Relaxed structures: P63mc AlN(10-10) on P-3m1 Rb2PtC2(11-20)

3 cells of AlN(10-10) on 1 of Rb2PtC2(11-20), with [0001] along [0001]; the film is strained by +4.4% and −0.4% in the plane and −0.8% along its normal. The learned potential PET-MAD placed the film on the substrate, for up to three pairs of terminations. DFT then relaxed up to 6 Å on each side of the interface, with the rest of the substrate held and the rest of the film rigid, and the same atoms of each slab alone.

The interface (42 Al, 18 C, 42 N, 9 Pt and 18 Rb atoms), relaxed in r2SCAN+rVV10:
129
Lattice="5.1905 0 0 0 9.2696 0 0 0 53.76" pbc="T T F"
Rb 1.69 2.854 6.557
Rb 3.572 6.457 6.56
Pt 0.026 0.022 6.852
C 3.253 0.053 6.856
C 1.99 9.259 6.854
Pt 0.022 4.643 9.087
C 1.987 4.631 9.12
C 3.25 4.661 9.118
Rb 3.745 1.613 9.377
Rb 1.456 7.68 9.37
Pt 0 0 11.922
C 1.96 0 11.922
C 3.23 0 11.922
Rb 1.467 3.09 11.922
Rb 3.723 6.18 11.922
Rb 3.723 1.545 14.597
Pt 0 4.635 14.597
C 1.96 4.635 14.597
C 3.23 4.635 14.597
Rb 1.467 7.725 14.597
Pt 0 0 17.273
C 1.96 0 17.273
C 3.23 0 17.273
Rb 1.467 3.09 17.273
Rb 3.723 6.18 17.273
Rb 3.723 1.545 19.949
Pt 0 4.635 19.949
C 1.96 4.635 19.949
C 3.23 4.635 19.949
Rb 1.467 7.725 19.949
Pt 0 0 22.625
C 1.96 0 22.625
C 3.23 0 22.625
Rb 1.467 3.09 22.625
Rb 3.723 6.18 22.625
Rb 3.841 1.559 25.259
Pt 0.028 4.628 25.349
C 1.988 4.621 25.328
C 3.258 4.629 25.325
Rb 1.338 7.721 25.255
C 3.22 0.018 27.877
C 1.959 9.265 27.899
Pt 5.19 0.009 28.04
Rb 3.049 6.341 27.956
Rb 2.22 2.94 28.063
N 3.178 4.636 30.443
Al 4.987 1.463 30.49
N 3.2 1.576 30.545
N 3.219 7.702 30.548
Al 5.01 7.811 30.506
Al 4.948 4.636 30.727
Al 2.541 0.002 31.235
N 0.583 3.064 31.21
N 0.583 6.206 31.219
N 0.603 0.007 31.325
Al 2.542 3.087 31.294
Al 2.537 6.19 31.281
N 3.153 0.003 33.103
Al 5.077 0.003 33.098
N 3.15 3.105 33.109
Al 5.079 3.064 33.094
N 3.147 6.17 33.104
Al 5.076 6.21 33.095
N 0.547 4.637 33.932
N 0.557 1.548 33.965
Al 2.507 1.539 33.961
Al 2.5 4.639 33.974
N 0.556 7.727 33.965
Al 2.507 7.734 33.96
N 3.145 1.548 35.749
Al 5.088 1.547 35.748
N 3.145 4.637 35.749
Al 5.088 4.637 35.748
N 3.145 7.727 35.749
Al 5.088 7.727 35.748
N 0.549 0.003 36.635
Al 2.492 0.003 36.636
N 0.549 3.093 36.635
Al 2.492 3.092 36.636
N 0.549 6.183 36.635
Al 2.492 6.182 36.636
N 3.145 0.003 38.415
Al 5.088 0.003 38.414
N 3.145 3.092 38.415
Al 5.088 3.092 38.414
N 3.145 6.182 38.415
Al 5.088 6.182 38.414
N 0.549 1.548 39.3
Al 2.492 1.548 39.302
N 0.549 4.638 39.3
Al 2.492 4.637 39.302
N 0.549 7.728 39.3
Al 2.492 7.727 39.302
N 3.145 1.548 41.081
Al 5.088 1.547 41.08
N 3.145 4.637 41.081
Al 5.088 4.637 41.08
N 3.145 7.727 41.081
Al 5.088 7.727 41.08
N 0.549 0.003 41.967
Al 2.492 0.003 41.968
N 0.549 3.093 41.967
Al 2.492 3.092 41.968
N 0.549 6.183 41.967
Al 2.492 6.182 41.968
N 3.153 0.002 43.755
Al 5.104 0.002 43.754
N 3.153 3.092 43.755
Al 5.104 3.092 43.754
N 3.153 6.181 43.755
Al 5.104 6.182 43.754
N 0.554 1.547 44.617
Al 2.477 1.547 44.59
N 0.554 4.637 44.617
Al 2.477 4.637 44.59
N 0.554 7.727 44.617
Al 2.477 7.727 44.59
N 3.18 1.548 46.446
N 3.18 4.638 46.446
N 3.18 7.727 46.446
Al 5.131 1.547 46.487
Al 5.131 4.637 46.487
Al 5.131 7.727 46.487
Al 2.361 0.003 47.037
Al 2.361 3.093 47.037
Al 2.361 6.183 47.037
N 0.601 0.001 47.21
N 0.601 3.091 47.21
N 0.601 6.181 47.21

The strained slab of P63mc AlN(10-10) alone (42 Al and 42 N atoms), relaxed in r2SCAN+rVV10:
84
Lattice="5.1905 0 0 0 9.2696 0 0 0 30.24" pbc="T T F"
N 3.2 1.546 6.758
N 3.2 4.636 6.758
N 3.2 7.726 6.759
Al 4.957 1.546 6.936
Al 4.957 4.636 6.936
Al 4.957 7.726 6.936
N 0.588 0.001 7.533
Al 2.54 0.001 7.482
N 0.588 3.091 7.533
Al 2.54 3.091 7.482
N 0.588 6.181 7.533
Al 2.54 6.181 7.482
N 3.151 0.001 9.355
Al 5.077 0.001 9.377
N 3.151 3.091 9.355
Al 5.077 3.091 9.377
N 3.151 6.181 9.355
Al 5.077 6.181 9.377
N 0.557 1.546 10.222
Al 2.511 1.546 10.217
N 0.557 4.636 10.222
Al 2.511 4.636 10.217
N 0.557 7.726 10.222
Al 2.511 7.726 10.217
N 3.147 1.546 12.011
Al 5.091 1.546 12.01
N 3.147 4.636 12.011
Al 5.091 4.636 12.01
N 3.147 7.726 12.011
Al 5.091 7.726 12.01
N 0.551 0.002 12.896
Al 2.495 0.001 12.897
N 0.551 3.091 12.896
Al 2.495 3.091 12.897
N 0.551 6.181 12.896
Al 2.495 6.181 12.897
N 3.147 0.001 14.677
Al 5.091 0.001 14.676
N 3.147 3.091 14.677
Al 5.091 3.091 14.676
N 3.147 6.181 14.677
Al 5.091 6.181 14.676
N 0.551 1.546 15.562
Al 2.495 1.546 15.563
N 0.551 4.636 15.562
Al 2.495 4.636 15.563
N 0.551 7.726 15.562
Al 2.495 7.726 15.563
N 3.147 1.546 17.343
Al 5.091 1.546 17.342
N 3.147 4.636 17.343
Al 5.091 4.636 17.342
N 3.147 7.726 17.343
Al 5.091 7.726 17.342
N 0.551 0.002 18.228
Al 2.495 0.001 18.229
N 0.551 3.091 18.228
Al 2.495 3.091 18.229
N 0.551 6.181 18.228
Al 2.495 6.181 18.229
N 3.155 0 20.017
Al 5.106 0.001 20.016
N 3.155 3.09 20.017
Al 5.106 3.091 20.016
N 3.155 6.18 20.017
Al 5.106 6.18 20.016
N 0.556 1.546 20.879
Al 2.48 1.546 20.851
N 0.556 4.636 20.879
Al 2.48 4.636 20.851
N 0.556 7.726 20.879
Al 2.48 7.725 20.851
N 3.182 1.546 22.708
Al 5.133 1.546 22.749
N 3.182 4.636 22.708
Al 5.133 4.635 22.749
N 3.182 7.726 22.708
Al 5.133 7.725 22.749
Al 2.363 0.002 23.299
Al 2.363 3.092 23.299
Al 2.363 6.182 23.299
N 0.603 0 23.472
N 0.603 3.09 23.472
N 0.603 6.18 23.472
